Relaxed structures from a DFT study of F on O's site in a stack of orthorhombic Hf0.5Zr0.5O2 between W(001) electrodes

They can include metastable forms and reference structures, such as a clean host or a free molecule. Learned potentials proposed many of the starting structures, and made any amorphous part.

A periodic cell (FHf30O119W78Zr30), relaxed in r2SCAN:
258
Lattice="11.3919 0 0 0.3881 11.6729 0 0.2704 -0.4301 26.0584" pbc="T T T"
W 10.182 6.904 0.035
W 10.85 2.38 0.077
W 3.958 3.281 0.087
W 8.29 4.195 0.063
W 9.461 11.413 0.051
W 8.67 1.977 1.432
W 10.54 4.671 1.434
W 9.797 9.132 1.443
W 2.795 10.011 1.424
W 7.233 10.933 1.43
W 11.255 0.156 1.452
W 4.215 1.071 1.533
W 1.695 2.865 1.456
W 6.132 3.762 1.458
W 3.58 5.518 1.509
W 7.974 6.469 1.459
W 0.977 7.367 1.466
W 5.422 8.28 1.503
W 2.064 0.611 3.1
W 6.469 1.521 3.059
W 10.888 2.425 3.091
W 3.899 3.315 3.127
W 8.329 4.22 3.111
W 1.328 5.093 3.064
W 5.772 6.015 3.08
W 10.164 6.908 3.102
W 3.193 7.781 3.06
W 7.606 8.698 3.09
W 0.624 9.585 3.099
W 5.011 10.475 3.061
W 9.448 11.38 3.08
W 7.236 10.951 4.536
W 11.275 0.169 4.601
W 4.271 1.061 4.605
W 8.686 1.98 4.588
W 1.71 2.862 4.603
W 6.115 3.771 4.598
W 10.504 4.674 4.612
W 3.536 5.551 4.639
W 7.961 6.474 4.646
W 0.979 7.341 4.623
W 5.396 8.238 4.646
W 9.828 9.141 4.643
W 2.827 10.037 4.596
W 6.513 1.573 6.209
W 10.886 2.43 6.197
W 1.285 5.042 6.211
W 5.747 5.954 6.198
W 3.165 7.786 6.202
W 7.629 8.777 6.236
W 0.675 9.613 6.233
W 5.016 10.448 6.194
W 9.448 11.374 6.178
W 2.072 0.595 6.278
W 3.905 3.333 6.264
W 8.267 4.226 6.273
W 10.149 6.886 6.287
W 7.221 11.034 7.48
W 4.328 1.073 7.59
W 11.143 0.14 7.679
W 8.904 1.968 7.689
W 1.692 2.85 7.666
W 6.046 3.799 7.733
W 10.365 4.654 7.732
W 0.979 7.321 7.689
W 2.929 9.969 7.707
W 3.447 5.591 7.816
W 7.891 6.796 7.814
W 5.389 7.894 7.824
W 10.135 9.119 7.897
O 9.869 0.995 9.33
O 1.932 6.174 9.261
O 4.418 6.866 9.291
O 7.153 11.08 9.39
O 4.399 0.966 9.604
O 0.877 2.443 9.641
Hf 2.352 0.725 9.732
O 6.046 3.385 9.726
O 10.987 4.801 9.743
O 3.158 10.329 9.68
O 9.669 9.714 9.798
Hf 7.717 9.169 9.929
Hf 6.346 1.314 10.208
Hf 1.735 4.295 10.242
Hf 9.113 5.941 10.17
Hf 10.283 2.832 10.298
Hf 5.486 5.28 10.332
Hf 4.267 8.789 10.372
Hf 0.93 7.5 10.538
Hf 11.018 11.121 10.51
O 3.559 4.646 11.227
O 6.06 9.19 11.264
O 1.117 -0.072 11.378
O 2.617 2.116 11.437
O 7.903 2.218 11.411
O 7.374 5.86 11.45
O 10.508 6.917 11.38
O 11.799 9.266 11.405
O 9.381 4.329 11.548
O 2.662 8.122 11.573
O 7.462 11.438 11.646
O 4.937 6.92 11.666
O 10.403 1.353 11.818
O 8.324 8.37 11.836
O 0.463 3.551 11.918
O 1.404 5.912 11.864
O 5.24 1.37 12.068
O 3.96 10.407 12.092
O 5.73 4.157 12.235
O 9.972 10.688 12.298
Zr 0.96 1.667 12.681
Zr 4.115 2.932 12.653
Zr 7.658 3.956 12.69
Zr 6.593 7.581 12.715
Zr 10.123 8.707 12.744
Zr 2.089 9.964 12.694
Zr 8.507 0.671 12.767
Zr 11.009 5.223 12.806
Zr 3.311 6.289 12.756
Zr 5.783 11.028 12.754
O 5.962 9.252 13.941
O 1.071 -0.065 13.953
O 2.613 2.097 14.005
O 7.94 2.334 14.031
O 9.481 4.451 14.041
O 3.435 4.601 13.961
O 10.408 6.951 13.95
O 0.568 9.092 13.999
O 7.105 -0.21 14.143
O 5.029 6.756 14.113
O 2.572 7.306 14.424
O 11.551 2.628 14.489
O 7.077 4.985 14.517
O 0.806 5.249 14.538
O 7.759 7.567 14.468
O 4.652 0.239 14.587
O 9.78 0.64 14.6
O 5.255 2.901 14.613
O 9.521 9.546 14.617
O 3.201 9.884 14.591
Hf 9.643 2.633 15.22
Hf 11.209 10.697 15.23
Hf 2.749 0.213 15.287
Hf 1.883 3.647 15.289
Hf 5.172 4.898 15.28
Hf 8.748 6.016 15.307
Hf 0.686 7.283 15.277
Hf 4.287 8.331 15.322
Hf 7.596 9.599 15.299
Hf 6.323 1.352 15.361
O 0.925 -0.213 16.548
O 2.551 1.911 16.544
O 3.401 4.421 16.53
O 10.332 6.728 16.457
O 5.819 9.061 16.535
O 7.954 2.022 16.587
O 9.397 4.226 16.564
O 11.85 8.941 16.62
O 7.311 11.207 16.622
O 4.936 6.572 16.651
F 10.375 1.683 17.045
O 0.719 3.624 17.017
O 1.374 6.317 17.033
O 8.261 8.612 17.017
O 10.08 10.737 16.96
O 5.234 1.339 17.119
O 5.882 3.974 17.061
O 7.672 6.008 17.104
O 3.143 8.345 17.057
O 3.744 10.974 17.077
Zr 11.031 5.187 17.747
Zr 10.102 8.709 17.813
Zr 8.56 0.437 17.897
Zr 0.969 1.593 17.903
Zr 4.162 2.911 17.86
Zr 7.728 3.96 17.887
Zr 3.222 6.347 17.885
Zr 6.552 7.55 17.879
Zr 2.059 9.88 17.902
Zr 5.607 10.991 17.869
O 10.451 6.984 18.946
O 7.028 -0.135 19.14
O 1.285 -0.036 19.115
O 2.584 2.277 19.075
O 9.553 4.468 19.119
O 3.603 4.688 19.091
O 6.006 9.346 19.115
O 8.026 2.3 19.186
O 5.111 6.888 19.294
O 9.882 0.624 19.439
O 0.562 9.187 19.368
O 9.425 9.873 19.355
O 11.531 2.627 19.528
O 0.882 5.263 19.5
O 4.641 0.331 19.618
O 7.081 4.972 19.639
O 2.652 7.309 19.65
O 7.889 7.677 19.572
O 3.386 9.809 19.602
O 5.319 2.911 19.663
Hf 0.688 7.214 20.232
Hf 8.857 6.078 20.326
Hf 7.627 9.661 20.292
Hf 9.689 2.561 20.423
Hf 1.788 3.666 20.375
Hf 5.168 5.015 20.386
Hf 2.869 -0.01 20.525
Hf 6.435 1.364 20.466
Hf 11.086 10.748 20.597
Hf 4.354 8.348 20.664
O 10.429 6.7 21.427
O 2.531 1.803 21.638
O 3.3 4.409 21.637
O 7.551 11.191 21.622
O 9.461 4.32 21.718
O 6.191 8.902 21.725
O 1.435 11.193 21.667
O 7.946 2.202 21.778
O 10.287 1.019 21.856
O 4.851 6.499 21.909
O 10.272 9.565 21.883
O 0.542 3.399 22.004
O 5.798 3.857 22.017
O 7.668 6.24 22.006
O 1.34 6.361 21.957
O 5.222 1.157 22.118
O 4.106 10.698 22.125
O 3.084 8.243 22.285
Zr 4.149 2.776 22.572
Zr 7.608 4.295 22.735
Zr 0.785 1.308 22.758
Zr 11.178 5.307 22.789
Zr 6.035 10.942 23.018
Zr 3.054 6.272 23.08
Zr 6.404 7.395 23.368
Zr 8.881 1.215 23.515
Zr 2.856 9.792 23.707
O 6.947 0.663 24.036
O 1.502 5.031 24
O 8.038 8.447 23.976
Zr 10.166 8.921 23.963
O 0.9 9.188 24.009
O 1.934 0.236 24.087
O 6.594 5.411 24.14
O 10.355 6.614 24.1
O 5.228 9.336 24.133
O 9.78 11.004 24.093
O 10.858 1.872 24.199
O 8.524 3.255 24.208
O 3.804 3.367 24.341
W 6.445 0.802 25.92
W 1.756 4.999 25.92
W 5.187 10.181 25.947
W 2.399 0.083 26.038
W 5.982 5.799 25.972
W 3.622 7.125 25.971
W 7.838 8.244 26.034
W 0.908 9.16 26.044

A periodic cell (FHf30O119W78Zr30), relaxed in HSE06:
258
Lattice="11.3919 0 0 0.3881 11.6729 0 0.2704 -0.4301 26.0584" pbc="T T T"
W 10.212 6.924 0.035
W 10.858 2.386 0.078
W 3.926 3.292 0.108
W 8.258 4.189 0.062
W 9.463 11.429 0.054
W 8.679 1.984 1.431
W 10.539 4.683 1.431
W 9.803 9.135 1.443
W 2.802 10.028 1.415
W 7.241 10.93 1.434
W 11.258 0.164 1.454
W 4.221 1.08 1.509
W 1.692 2.867 1.463
W 6.125 3.76 1.462
W 3.584 5.525 1.506
W 7.982 6.468 1.461
W 0.991 7.376 1.466
W 5.426 8.275 1.516
W 2.072 0.614 3.103
W 6.469 1.522 3.063
W 10.89 2.429 3.093
W 3.897 3.321 3.138
W 8.332 4.221 3.117
W 1.329 5.098 3.065
W 5.778 6.014 3.084
W 10.173 6.912 3.105
W 3.201 7.782 3.066
W 7.611 8.696 3.096
W 0.634 9.592 3.106
W 5.018 10.476 3.067
W 9.454 11.382 3.088
W 7.246 10.955 4.526
W 11.28 0.174 4.593
W 4.278 1.066 4.592
W 8.694 1.988 4.585
W 1.714 2.87 4.591
W 6.122 3.772 4.589
W 10.509 4.684 4.607
W 3.542 5.554 4.63
W 7.972 6.479 4.641
W 0.99 7.348 4.615
W 5.403 8.242 4.643
W 9.837 9.146 4.638
W 2.836 10.042 4.588
W 6.51 1.569 6.21
W 10.9 2.437 6.186
W 1.29 5.045 6.206
W 5.757 5.956 6.191
W 3.174 7.797 6.2
W 7.633 8.789 6.225
W 0.681 9.62 6.227
W 5.026 10.447 6.195
W 9.452 11.382 6.175
W 2.081 0.601 6.274
W 3.904 3.342 6.268
W 8.271 4.233 6.273
W 10.161 6.896 6.294
W 7.232 11.031 7.484
W 4.326 1.071 7.58
W 11.12 0.143 7.67
W 8.952 1.988 7.686
W 1.697 2.855 7.651
W 6.042 3.803 7.724
W 10.358 4.655 7.733
W 1.015 7.332 7.674
W 2.944 9.966 7.709
W 3.456 5.592 7.818
W 7.901 6.834 7.811
W 5.404 7.867 7.826
W 10.166 9.131 7.905
O 9.904 1.009 9.332
O 1.924 6.207 9.25
O 4.426 6.865 9.289
O 7.192 11.09 9.388
O 4.398 0.984 9.583
O 0.926 2.471 9.641
Hf 2.36 0.725 9.736
O 6.071 3.389 9.707
O 10.987 4.816 9.742
O 3.182 10.342 9.676
O 9.686 9.694 9.8
Hf 7.731 9.16 9.936
Hf 6.337 1.316 10.225
Hf 1.735 4.343 10.218
Hf 9.106 5.921 10.179
Hf 10.332 2.836 10.298
Hf 5.46 5.261 10.332
Hf 4.258 8.786 10.371
Hf 0.917 7.519 10.537
Hf 11.019 11.117 10.518
O 3.543 4.634 11.253
O 6.06 9.168 11.255
O 1.111 -0.083 11.381
O 7.88 2.203 11.437
O 10.498 6.912 11.379
O 11.788 9.264 11.442
O 2.62 2.067 11.478
O 7.372 5.848 11.468
O 9.386 4.312 11.551
O 2.652 8.13 11.571
O 4.926 6.904 11.675
O 7.431 11.446 11.662
O 10.407 1.353 11.819
O 8.32 8.37 11.848
O 0.476 3.555 11.908
O 1.398 5.926 11.851
O 5.212 1.359 12.056
O 3.96 10.386 12.097
O 5.731 4.117 12.213
O 9.94 10.689 12.276
Zr 0.96 1.666 12.688
Zr 4.107 2.923 12.667
Zr 7.653 3.953 12.685
Zr 6.585 7.582 12.712
Zr 2.092 9.964 12.709
Zr 8.495 0.667 12.774
Zr 11.015 5.219 12.806
Zr 3.302 6.288 12.763
Zr 10.112 8.714 12.756
Zr 5.769 11.032 12.768
O 10.424 6.956 13.939
O 5.972 9.255 13.932
O 1.082 -0.06 13.951
O 2.603 2.113 14.019
O 7.95 2.34 14.032
O 9.482 4.462 14.037
O 3.447 4.61 13.961
O 0.559 9.112 14.013
O 7.095 -0.198 14.147
O 5.02 6.767 14.115
O 2.566 7.319 14.408
O 11.546 2.638 14.472
O 7.071 4.989 14.493
O 0.813 5.255 14.517
O 7.761 7.57 14.453
O 4.647 0.247 14.578
O 9.78 0.641 14.593
O 5.256 2.903 14.602
O 9.516 9.556 14.608
O 3.2 9.889 14.585
Hf 9.648 2.636 15.218
Hf 11.204 10.701 15.247
Hf 2.746 0.216 15.299
Hf 1.877 3.653 15.296
Hf 5.174 4.899 15.284
Hf 8.739 6.017 15.302
Hf 0.684 7.288 15.281
Hf 4.278 8.334 15.329
Hf 7.592 9.598 15.302
Hf 6.319 1.358 15.369
O 10.334 6.717 16.449
O 3.407 4.412 16.529
O 5.826 9.049 16.528
O 0.93 -0.22 16.552
O 2.538 1.913 16.554
O 7.959 2.016 16.593
O 9.382 4.229 16.562
O 11.831 8.944 16.635
O 7.298 11.214 16.623
O 4.92 6.577 16.656
F 10.383 1.668 17.049
O 0.692 3.626 17.005
O 1.375 6.302 17.02
O 8.264 8.603 17.015
O 10.058 10.735 16.97
O 5.214 1.34 17.115
O 5.889 3.957 17.054
O 7.649 6.005 17.087
O 3.121 8.344 17.053
O 3.753 10.951 17.069
Zr 11.024 5.191 17.742
Zr 10.093 8.716 17.823
Zr 8.552 0.444 17.901
Zr 0.974 1.607 17.915
Zr 4.161 2.921 17.869
Zr 7.729 3.963 17.885
Zr 3.215 6.353 17.885
Zr 6.549 7.549 17.877
Zr 2.061 9.889 17.912
Zr 5.604 11.001 17.868
O 10.452 6.988 18.937
O 7.024 -0.135 19.129
O 1.339 -0.019 19.088
O 2.566 2.339 19.058
O 9.546 4.473 19.108
O 3.632 4.71 19.071
O 6.004 9.348 19.094
O 8.018 2.302 19.187
O 5.111 6.9 19.296
O 0.558 9.198 19.373
O 9.418 9.853 19.374
O 9.857 0.616 19.456
O 11.521 2.618 19.539
O 0.877 5.263 19.477
O 4.63 0.327 19.605
O 7.079 4.972 19.615
O 2.644 7.307 19.641
O 7.88 7.669 19.56
O 3.379 9.8 19.614
O 5.305 2.909 19.669
Hf 0.683 7.208 20.228
Hf 8.852 6.068 20.325
Hf 7.602 9.65 20.284
Hf 9.679 2.547 20.439
Hf 1.764 3.679 20.389
Hf 5.174 5.021 20.381
Hf 6.431 1.354 20.466
Hf 2.874 -0.034 20.552
Hf 11.058 10.733 20.619
Hf 4.345 8.339 20.678
O 10.437 6.67 21.419
O 2.515 1.803 21.634
O 3.307 4.408 21.622
O 1.415 11.231 21.635
O 7.504 11.185 21.605
O 9.448 4.317 21.726
O 6.189 8.882 21.716
O 7.943 2.19 21.79
O 10.276 1.023 21.884
O 1.346 6.32 21.933
O 4.836 6.504 21.911
O 10.287 9.55 21.912
O 0.533 3.399 22.021
O 5.806 3.857 22.011
O 7.65 6.219 21.992
O 5.193 1.146 22.1
O 4.097 10.669 22.152
O 3.061 8.236 22.298
Zr 4.15 2.775 22.528
Zr 7.603 4.291 22.739
Zr 0.786 1.294 22.765
Zr 11.19 5.309 22.797
Zr 6.023 10.95 23.029
Zr 3.053 6.296 23.076
Zr 6.418 7.392 23.37
Zr 8.883 1.217 23.545
Zr 2.86 9.76 23.761
O 6.943 0.661 24.027
O 1.533 5.051 23.998
O 8.065 8.387 23.994
Zr 10.182 8.919 24.003
O 0.902 9.19 24.024
O 1.912 0.193 24.083
O 6.601 5.418 24.13
O 10.397 6.627 24.099
O 5.305 9.334 24.14
O 9.761 10.999 24.106
O 10.866 1.863 24.209
O 8.511 3.255 24.216
O 3.835 3.21 24.325
W 6.476 0.755 25.922
W 1.771 5.027 25.911
W 2.389 0.072 26.036
W 5.992 5.811 25.962
W 3.653 7.136 25.967
W 7.83 8.198 26.038
W 5.218 10.173 25.95
W 0.904 9.168 26.055
